Relaxed surfaces of TiP (P63/mmc)

Miller indices refer to the conventional cell with roughly a = 3.5 Å, c = 11.7 Å. A slab's termination, or an adsorbate's site, needn't be the most stable one. Unless it was free, the lattice is the bulk crystal's, which may come from another functional.

A (20-21) slab (28 P and 28 Ti atoms), relaxed in r2SCAN with the first 24 atoms held:
56
Lattice="3.4981 0 0 1.749 23.5514 0 0 0 27.2676" pbc="T T F"
P 3.498 10.801 11.531
Ti 1.749 18.071 11.455
Ti 1.749 3.532 11.606
Ti 1.749 21.163 11.856
P 1.749 7.776 12.157
P 3.498 16.592 12.282
P 3.498 1.856 12.407
Ti 1.749 12.021 12.707
Ti 3.498 6.101 12.957
P 3.498 22.382 13.033
Ti 1.749 15.113 13.108
Ti 3.498 9.192 13.359
P 1.749 19.357 13.659
P 1.749 4.621 13.784
P 3.498 13.437 13.909
Ti 3.498 0.05 14.209
P 1.749 10.412 14.535
Ti 3.498 17.681 14.46
Ti 3.498 3.142 14.61
Ti 3.498 20.773 14.861
P 3.498 7.387 15.161
P 1.749 16.202 15.286
P 1.749 1.466 15.411
Ti 3.498 11.631 15.711
P 1.749 20.135 7.759
Ti 3.498 10.007 7.881
P 1.749 11.459 8.38
Ti 3.498 18.56 8.608
Ti 3.498 21.429 8.989
P 3.498 8.027 9.104
P 1.749 16.915 9.14
Ti 3.498 12.378 9.805
P 1.749 22.884 9.927
Ti 1.749 6.503 10.154
Ti 1.749 9.555 10.226
Ti 3.498 15.571 10.188
P 3.498 4.892 10.613
P 3.498 19.738 10.72
P 1.749 13.855 10.855
Ti 1.749 0.37 11.289
Ti 1.749 5.668 15.851
Ti 3.498 14.737 16.096
P 1.749 21.909 16.16
Ti 1.749 8.882 16.286
P 3.498 18.943 16.627
P 1.749 13.068 16.84
P 3.498 4.314 16.923
Ti 3.498 23.348 17.119
Ti 1.749 17.319 17.336
Ti 1.749 2.671 17.495
P 3.498 9.914 17.647
P 3.498 1.098 18.349
P 3.498 15.919 18.405
Ti 1.749 11.379 18.572
Ti 1.749 14.269 18.942
P 3.498 12.696 19.784
